Relaxed point defects in Zr4AlC3 (P63/mmc)

Each is one defect in a periodic cell, named by the atoms that it adds and removes. Nearby atoms may have rearranged, and its site needn't be the most stable one. Unless it was free, the lattice is the bulk crystal's, which may come from another functional.

Ba in place of one Zr atom (Al14BaC42Zr55), relaxed in r2SCAN:
112
Lattice="-8.3513 -2.893 0 6.681 -5.7859 0 0 0 25.3003" pbc="T T T"
C 0 0 0.012
Zr -1.678 -6.771 1.325
Zr 1.668 -6.756 1.254
Zr -3.341 -3.857 1.274
Zr -0.004 -3.853 1.254
Zr 3.346 -3.856 1.254
Zr -6.695 -3.84 1.325
Zr -1.648 -0.961 1.325
C 0.083 -7.671 2.749
C -5.018 -4.79 2.73
C -1.694 -4.844 2.73
C 1.67 -4.822 2.695
C 4.931 -4.771 2.749
C -0.004 -2.023 2.749
C -3.309 -1.938 2.73
Zr -3.388 -5.774 3.917
Zr 0.021 -5.769 3.86
Zr 3.315 -5.776 3.86
Zr -4.977 -2.858 3.917
Zr -1.657 -2.94 3.917
Zr 1.675 -2.92 3.86
Ba 0 0 4.907
Al 1.457 -6.578 6.321
Al 3.298 -4.128 6.321
Al -3.341 -3.857 6.317
Al 0.256 -3.759 6.321
Al -1.568 -5.764 6.368
Al -5.878 -4.439 6.368
Al -2.575 -1.369 6.368
Zr -3.37 -5.774 8.683
Zr -4.986 -2.873 8.683
Zr -1.666 -2.925 8.683
Zr 0 0 8.709
Zr 0.002 -5.762 8.761
Zr 3.319 -5.796 8.761
Zr 1.69 -2.906 8.761
C -0.018 -7.73 9.863
C -5.007 -4.81 9.908
C -1.682 -4.824 9.908
C 1.67 -4.822 9.934
C 5.033 -4.829 9.863
C -3.332 -1.937 9.908
C -0.004 -1.905 9.863
Zr -1.678 -6.747 11.345
Zr -6.675 -3.852 11.345
Zr -3.341 -3.857 11.335
Zr -1.669 -0.972 11.345
Zr 1.672 -6.756 11.36
Zr -0.006 -3.856 11.36
Zr 3.345 -3.853 11.36
C -3.338 -5.787 12.667
C -0.001 -5.788 12.665
C 3.342 -5.786 12.665
C -5.013 -2.894 12.667
C -1.67 -2.89 12.667
C 1.669 -2.891 12.665
C 0 0 12.665
Zr -0.002 -7.713 13.969
Zr -5.008 -4.82 13.971
Zr -1.673 -4.82 13.971
Zr 1.67 -4.822 13.97
Zr 5.01 -4.824 13.969
Zr -3.341 -1.932 13.971
Zr 0.003 -1.928 13.969
C -1.669 -6.75 15.441
C 1.67 -6.75 15.442
C -6.682 -3.858 15.441
C -3.341 -3.857 15.438
C 0 -3.857 15.442
C 3.341 -3.857 15.442
C -1.671 -0.963 15.441
Zr -3.341 -5.786 16.604
Zr -0.001 -5.785 16.604
Zr 3.34 -5.787 16.604
Zr -5.011 -2.893 16.604
Zr -1.67 -2.893 16.604
Zr 1.671 -2.893 16.604
Zr 0 0 16.6
Al -0.004 -7.719 18.966
Al -5.011 -4.821 18.966
Al -1.671 -4.822 18.966
Al 1.67 -4.822 18.964
Al 5.016 -4.823 18.966
Al -3.34 -1.929 18.966
Al -0.002 -1.923 18.966
Zr -3.342 -5.787 21.324
Zr -0.002 -5.786 21.322
Zr 3.342 -5.788 21.322
Zr -5.011 -2.892 21.324
Zr -1.669 -2.894 21.324
Zr 1.671 -2.891 21.322
Zr 0 0 21.328
C -1.67 -6.751 22.498
C 1.669 -6.749 22.493
C -6.682 -3.857 22.498
C -3.341 -3.857 22.492
C 0.001 -3.857 22.493
C 3.34 -3.859 22.493
C -1.669 -0.964 22.498
Zr 1.67 -4.822 23.944
Zr -0.003 -7.717 23.961
Zr -5.015 -4.816 23.957
Zr -1.673 -4.828 23.957
Zr 5.014 -4.823 23.961
Zr -3.334 -1.927 23.957
Zr 0 -1.925 23.961
C -3.337 -5.787 25.268
C -0.002 -5.794 25.265
C 3.349 -5.784 25.265
C -5.013 -2.896 25.268
C -1.671 -2.89 25.268
C 1.664 -2.887 25.265

Ba in place of one Al atom (Al13BaC42Zr56), relaxed in r2SCAN:
112
Lattice="-8.3513 -2.893 0 6.681 -5.7859 0 0 0 25.3003" pbc="T T T"
Zr 1.68 -6.752 1.28
Zr -1.668 -6.749 1.272
Zr -0.004 -3.858 1.266
Zr 3.347 -3.861 1.266
Zr -6.677 -3.85 1.266
Zr -3.339 -3.848 1.281
Zr -1.674 -0.968 1.281
C -0.003 -7.712 2.724
C -5.01 -4.811 2.73
C -1.667 -4.826 2.724
C 1.681 -4.824 2.729
C 5.017 -4.817 2.724
C -3.338 -1.927 2.749
C -0.005 -1.933 2.731
Zr -3.379 -5.76 3.871
Zr 0.044 -5.761 3.87
Zr 3.376 -5.775 3.927
Zr -5.034 -2.867 3.928
Zr -1.677 -2.926 3.928
Zr 1.673 -2.892 3.878
Zr 0.001 -0.046 3.871
Ba -1.669 -6.751 6.324
Al 1.868 -6.751 6.326
Al -6.56 -4.037 6.326
Al 3.132 -3.864 6.326
Al -3.431 -3.679 6.326
Al 0.105 -3.676 6.326
Al -1.787 -1.135 6.326
Zr 3.376 -5.775 8.725
Zr -5.033 -2.867 8.725
Zr -1.677 -2.925 8.724
Zr -3.379 -5.76 8.781
Zr 0.044 -5.761 8.782
Zr 1.674 -2.892 8.774
Zr 0.002 -0.046 8.781
C -0.003 -7.712 9.928
C -5.009 -4.811 9.922
C -1.667 -4.825 9.927
C 1.681 -4.824 9.923
C 5.017 -4.817 9.928
C -3.338 -1.927 9.903
C -0.005 -1.933 9.921
Zr 1.68 -6.752 11.371
Zr -1.668 -6.749 11.38
Zr -0.004 -3.858 11.385
Zr 3.348 -3.861 11.386
Zr -6.677 -3.849 11.385
Zr -3.339 -3.848 11.371
Zr -1.674 -0.968 11.371
C -3.338 -5.783 12.692
C 0.003 -5.785 12.692
C 3.341 -5.785 12.69
C -8.349 -2.892 12.692
C -5.008 -2.893 12.689
C -1.667 -2.89 12.689
C 1.673 -2.892 12.689
Zr 0.004 -7.711 13.994
Zr -5.007 -4.819 13.994
Zr -1.671 -4.82 13.994
Zr 1.673 -4.822 13.994
Zr 5.015 -4.823 13.994
Zr -3.338 -1.927 13.991
Zr 0.001 -1.927 13.994
C -1.668 -6.749 15.459
C 1.672 -6.749 15.46
C -6.679 -3.856 15.463
C -3.338 -3.857 15.46
C 0.003 -3.856 15.462
C 3.343 -3.856 15.463
C -1.667 -0.962 15.46
Zr -3.338 -5.784 16.622
Zr 0.003 -5.785 16.621
Zr 3.343 -5.786 16.622
Zr -8.349 -2.892 16.622
Zr -5.007 -2.891 16.622
Zr -1.669 -2.891 16.622
Zr 1.673 -2.892 16.622
Al -0.001 -7.71 18.976
Al -5.006 -4.818 18.976
Al -1.665 -4.824 18.976
Al 1.67 -4.825 18.976
Al 5.016 -4.817 18.976
Al -3.339 -1.927 18.976
Al 0 -1.927 18.976
Zr -3.338 -5.784 21.331
Zr 0.002 -5.785 21.331
Zr 3.343 -5.786 21.33
Zr -8.349 -2.892 21.331
Zr -5.008 -2.891 21.33
Zr -1.669 -2.891 21.33
Zr 1.672 -2.892 21.33
C -1.668 -6.749 22.493
C 1.672 -6.749 22.492
C -6.679 -3.856 22.489
C -3.338 -3.857 22.492
C 0.002 -3.856 22.49
C 3.343 -3.856 22.489
C -1.668 -0.962 22.492
Zr 0.004 -7.711 23.959
Zr -5.007 -4.819 23.958
Zr -1.671 -4.82 23.959
Zr 1.673 -4.822 23.958
Zr 5.014 -4.823 23.958
Zr -3.338 -1.927 23.961
Zr 0.001 -1.927 23.958
C -3.339 -5.784 25.26
C 0.003 -5.785 25.26
C 3.341 -5.785 25.263
C -8.35 -2.893 25.26
C -5.008 -2.893 25.263
C -1.667 -2.89 25.263
C 1.672 -2.892 25.263

Ba in place of one C atom (Al14BaC41Zr56), relaxed in r2SCAN:
112
Lattice="-8.3513 -2.893 0 6.681 -5.7859 0 0 0 25.3003" pbc="T T T"
C -3.399 -5.808 0.018
C -0.06 -5.809 0.024
C 3.282 -5.806 0.023
C -5.07 -2.917 0.023
C -1.728 -2.912 0.021
C 1.612 -2.914 0.018
C -0.06 -0.023 0.019
Zr -1.728 -6.771 1.322
Zr 1.615 -6.769 1.323
Zr -6.736 -3.88 1.319
Zr -3.398 -3.879 1.32
Zr -0.055 -3.88 1.323
Zr 3.282 -3.876 1.321
Zr -1.724 -0.989 1.32
C -0.052 -7.735 2.787
C -5.062 -4.843 2.784
C -1.723 -4.842 2.784
C 1.619 -4.841 2.783
C 4.96 -4.843 2.786
C -3.393 -1.949 2.788
C -0.052 -1.949 2.787
Zr -3.391 -5.806 3.945
Zr -0.05 -5.806 3.945
Zr 3.29 -5.805 3.945
Zr -5.061 -2.914 3.948
Zr -1.72 -2.914 3.949
Zr 1.621 -2.913 3.947
Zr -0.05 -0.02 3.945
Al -1.701 -6.763 6.29
Al 1.627 -6.758 6.288
Al -6.717 -3.874 6.286
Al -3.377 -3.883 6.288
Al -0.027 -3.885 6.287
Al 3.307 -3.875 6.285
Al -1.707 -0.976 6.288
Zr -3.36 -5.803 8.632
Zr -0.019 -5.798 8.634
Zr 3.324 -5.796 8.623
Zr -5.031 -2.905 8.62
Zr -1.687 -2.908 8.62
Zr 1.655 -2.908 8.616
Zr -0.016 -0.013 8.63
C -0.017 -7.728 9.79
C -5.026 -4.834 9.794
C -1.687 -4.836 9.794
C 1.653 -4.839 9.803
C 4.994 -4.834 9.794
C -3.357 -1.942 9.795
C -0.019 -1.941 9.798
Zr 1.672 -6.751 11.234
Zr -6.693 -3.885 11.236
Zr -3.365 -3.867 11.229
Zr 0.002 -3.863 11.233
Zr -1.678 -0.979 11.235
Zr -1.684 -6.757 11.262
Zr 3.318 -3.867 11.251
C -3.35 -5.805 12.579
C -0.018 -5.804 12.591
C 3.344 -5.79 12.571
C 6.667 -5.788 12.573
C -5.029 -2.914 12.555
C -1.684 -2.911 12.557
C 1.661 -2.904 12.563
Zr 0.084 -7.785 13.805
Zr -1.685 -4.729 13.809
Zr -5.02 -4.861 13.886
Zr 4.953 -4.855 13.862
Zr 1.633 -4.831 13.891
Zr -3.339 -1.935 13.86
Zr 0.003 -1.916 13.876
C 1.735 -6.828 15.257
C -3.319 -3.913 15.336
C 3.289 -3.883 15.345
C -6.688 -3.842 15.347
C -0.032 -3.772 15.277
C -1.693 -0.972 15.354
Zr 3.256 -5.825 16.502
Zr -4.998 -2.909 16.49
Zr -1.685 -2.916 16.503
Ba -0.5 -6.094 16.57
Zr -3.508 -5.81 16.621
Zr 1.61 -2.933 16.57
Zr -0.059 -0.147 16.586
Zr 0.94 -5.335 18.919
Al 3.296 -4.115 18.95
Al -2.476 -7.299 18.998
Al -4.803 -4.479 18.967
Al -2.034 -4.52 19.037
Al -6.678 -2.594 19.017
Al -0.168 -2.079 18.952
Al -3.386 -1.88 18.956
Zr 1.614 -2.931 21.299
Zr -3.431 -5.814 21.385
Zr -0.112 -5.825 21.423
Zr 3.239 -5.807 21.367
Zr -5.052 -2.878 21.403
Zr -1.726 -2.91 21.397
Zr -0.048 -0.051 21.409
C -1.737 -0.983 22.542
C -1.757 -6.788 22.571
C 1.606 -6.763 22.586
C -6.728 -3.889 22.553
C -3.401 -3.874 22.573
C -0.06 -3.876 22.563
C 3.265 -3.88 22.551
Zr -0.056 -7.738 24.019
Zr -5.077 -4.844 23.996
Zr -1.734 -4.84 24.011
Zr 1.606 -4.836 24
Zr 4.942 -4.849 24.011
Zr -0.05 -1.962 24.001
Zr -3.402 -1.947 24.01
